Relaxed structures: Pm-3m TiIr3(111) on Fm-3m Ir(111)

1 cell of TiIr3(111) on 4 of Ir(111), with [01-1] along [10-1]; the film is strained by −0.2% and −0.2% in the plane and +0.2% along its normal. The learned potential PET-MAD placed the film on the substrate, for up to three pairs of terminations. DFT then relaxed up to 6 Å on each side of the interface, with the rest of the substrate held and the rest of the film rigid, and the same atoms of each slab alone.

The interface (42 Ir and 6 Ti atoms), relaxed in r2SCAN+rVV10:
48
Lattice="5.4201 0 0 -2.71 4.694 0 0 0 38.4" pbc="T T F"
Ir 1.359 0.781 7.07
Ir 4.069 0.781 7.07
Ir 0.004 3.128 7.07
Ir 2.714 3.128 7.07
Ir 0.003 1.563 9.235
Ir 2.713 1.563 9.235
Ir -1.352 3.91 9.235
Ir 1.358 3.91 9.235
Ir 0 0 11.436
Ir 2.71 0 11.436
Ir -1.355 2.347 11.436
Ir 1.355 2.347 11.436
Ir 1.352 0.784 13.655
Ir 4.065 0.783 13.657
Ir -0.001 3.13 13.658
Ir 2.707 3.131 13.655
Ir 2.707 1.567 15.821
Ir -0.005 1.568 15.881
Ir -1.36 3.915 15.877
Ir 1.35 3.914 15.881
Ir 2.691 0.005 18.098
Ir 5.402 0.011 18.123
Ir 1.332 2.361 18.087
Ir 4.051 2.361 18.098
Ir 1.331 0.788 20.284
Ir 4.055 0.789 20.284
Ti -0.014 3.138 20.349
Ir 2.694 3.148 20.284
Ir 2.702 0.007 22.49
Ti 5.413 0.005 22.538
Ir 1.347 2.352 22.49
Ir 4.055 2.352 22.49
Ir -0.008 1.572 24.716
Ti 2.702 1.57 24.75
Ir -1.358 3.914 24.712
Ir 1.345 3.916 24.716
Ir 1.354 0.783 26.938
Ir 4.065 0.783 26.939
Ti -0.001 3.13 26.939
Ir 2.709 3.132 26.938
Ir -1.353 2.35 29.158
Ir 1.352 2.351 29.158
Ir -0.002 4.693 29.157
Ti 2.705 4.692 29.214
Ti 2.711 1.568 31.234
Ir 0.002 1.547 31.332
Ir -1.369 3.919 31.333
Ir 1.372 3.922 31.332

The strained slab of Pm-3m TiIr3(111) alone (18 Ir and 6 Ti atoms), relaxed in r2SCAN+rVV10:
24
Lattice="5.4201 0 0 -2.71 4.694 0 0 0 25.6" pbc="T T F"
Ir 1.311 0.772 7.315
Ir 4.062 0.782 7.308
Ti -0.011 3.134 7.345
Ir 2.696 3.17 7.315
Ti 5.409 0.005 9.452
Ir -1.357 2.357 9.469
Ir 1.336 2.356 9.466
Ir -0.011 4.688 9.469
Ir -0.008 1.569 11.685
Ti 2.705 1.566 11.728
Ir -1.362 3.914 11.681
Ir 1.346 3.914 11.685
Ir 1.351 0.782 13.908
Ir 4.062 0.782 13.909
Ti -0.004 3.13 13.909
Ir 2.706 3.131 13.908
Ir -1.356 2.35 16.128
Ir 1.349 2.351 16.128
Ir -0.005 4.693 16.128
Ti 2.703 4.691 16.184
Ti 2.708 1.567 18.204
Ir -0.001 1.546 18.302
Ir -1.371 3.919 18.303
Ir 1.369 3.921 18.302
